Relaxed surfaces of K2MoO4 (C2/m)

Miller indices refer to the conventional cell with roughly a = 12.2 Å, b = 6.0 Å, c = 7.4 Å, beta = 115.7°. A slab's termination, or an adsorbate's site, needn't be the most stable one. Unless it was free, the lattice is the bulk crystal's, which may come from another functional.

A (001) slab (8 K, 4 Mo and 16 O atoms), relaxed in r2SCAN+rVV10:
28
Lattice="5.9701 0 0 -2.985 6.1301 0 0 0 27.4454" pbc="T T F"
O 2.985 3.233 7.86
O 0 0.064 7.95
K 0 2.682 8.633
K 2.985 0.643 8.791
Mo 2.985 4.684 8.869
O -1.529 4.624 9.88
O 1.529 4.624 9.88
O 1.438 1.515 10.837
O 4.532 1.515 10.837
Mo 0 1.427 11.859
K 0 5.488 11.954
K 2.985 3.411 12.066
O 2.985 6.029 12.755
O 0 2.834 12.94
O 2.985 0.176 14.505
O 2.985 3.111 14.691
K 2.985 5.729 15.379
K 0 3.652 15.491
Mo 2.985 1.583 15.586
O 1.547 1.495 16.609
O 4.423 1.495 16.609
O -1.529 4.516 17.565
O 1.529 4.516 17.565
Mo 2.985 4.456 18.576
K 0 2.367 18.654
K 2.985 0.328 18.812
O 2.985 2.946 19.495
O 2.985 5.907 19.586

A (001) slab (8 K, 4 Mo and 16 O atoms), relaxed in r2SCAN+rVV10:
28
Lattice="5.9701 0 0 -2.985 6.1301 0 0 0 28.0409" pbc="T T F"
O -1.459 4.609 7.848
O 1.459 4.609 7.848
Mo 0 4.558 8.815
K 2.985 2.635 8.888
K 0 0.346 9.01
O 0 2.996 9.69
O 0 6.015 9.856
O 2.985 3.289 11.442
O 0 0.094 11.62
K 0 2.714 12.307
K 2.985 0.632 12.417
Mo 2.985 4.7 12.521
O -1.546 4.617 13.54
O 1.546 4.617 13.54
O 1.439 1.513 14.501
O 4.531 1.513 14.501
Mo 0 1.43 15.519
K 0 5.498 15.624
K 2.985 3.416 15.734
O 2.985 6.036 16.421
O 0 2.841 16.598
O 2.985 0.115 18.185
O 2.985 3.134 18.351
K 2.985 5.784 19.031
Mo 2.985 1.572 19.225
K 0 3.495 19.153
O 1.526 1.521 20.193
O 4.444 1.521 20.193

A (100) slab (8 K, 4 Mo and 16 O atoms), relaxed in r2SCAN+rVV10:
28
Lattice="5.9701 0 0 0 7.4134 0 0 0 26.4896" pbc="T T F"
K 0 3.176 7.88
O 2.985 2.515 8.462
O 1.559 4.92 9.124
O 4.411 4.92 9.124
K 2.985 0.024 9.429
Mo 2.985 3.95 9.504
O 0 1.452 9.721
O 2.985 3.585 11.244
Mo 0 0.84 11.378
K 0 4.691 11.377
O 1.442 7.256 11.624
O 4.528 7.256 11.624
O 0 2.196 12.515
K 2.985 1.722 13.204
K 2.985 5.692 13.285
O 0 5.217 13.974
O 1.442 0.158 14.866
O 4.528 0.158 14.866
K 0 2.722 15.113
Mo 0 6.574 15.111
O 2.985 3.829 15.246
O 0 5.962 16.768
Mo 2.985 3.463 16.986
K 2.985 7.39 17.061
O 1.559 2.494 17.366
O 4.411 2.494 17.366
O 2.985 4.898 18.027
K 0 4.237 18.61

A (11-1) slab (12 K, 6 Mo and 24 O atoms), relaxed in r2SCAN+rVV10:
42
Lattice="6.8182 0 0 1.3994 7.8254 0 0 0 28.575" pbc="T T F"
K 1.848 3.638 7.895
O 3.042 1.201 8.178
O 4.112 4.843 8.407
K 5.729 0.165 8.548
O 6.141 2.75 8.748
O 6.886 5.446 9.179
Mo 5.517 4.308 9.318
Mo 2.666 1.055 9.887
O 2.666 7.817 10.126
O 2.187 2.658 10.468
O 4.127 0.519 10.756
K 2.36 5.327 10.908
O 5.031 4.161 11.016
K 6.537 1.874 11.571
K 5.945 6.328 12.412
O 0.809 4.08 12.828
K 3.436 2.905 13.004
O 1.436 7.584 13.129
O 3.533 5.598 13.456
O 2.755 0.511 14.021
Mo 2.862 7.118 14.067
Mo 7.138 3.861 14.508
O 5.845 2.643 14.554
O 6.467 5.381 15.119
O 1.746 3.395 15.446
K 5.165 0.249 15.571
O 2.373 6.899 15.747
K 4.055 4.651 16.163
K 2.063 1.279 17.004
O 4.969 6.817 17.559
K 7.64 5.652 17.667
O 4.473 2.634 17.819
O 6.413 0.495 18.107
O 7.333 3.162 18.448
Mo 5.934 2.099 18.688
Mo 4.483 6.671 19.257
O 3.114 5.533 19.396
O 2.46 0.403 19.827
K 2.871 2.989 20.027
O 5.888 6.136 20.168
O 5.559 1.952 20.397
K 1.334 7.341 20.68
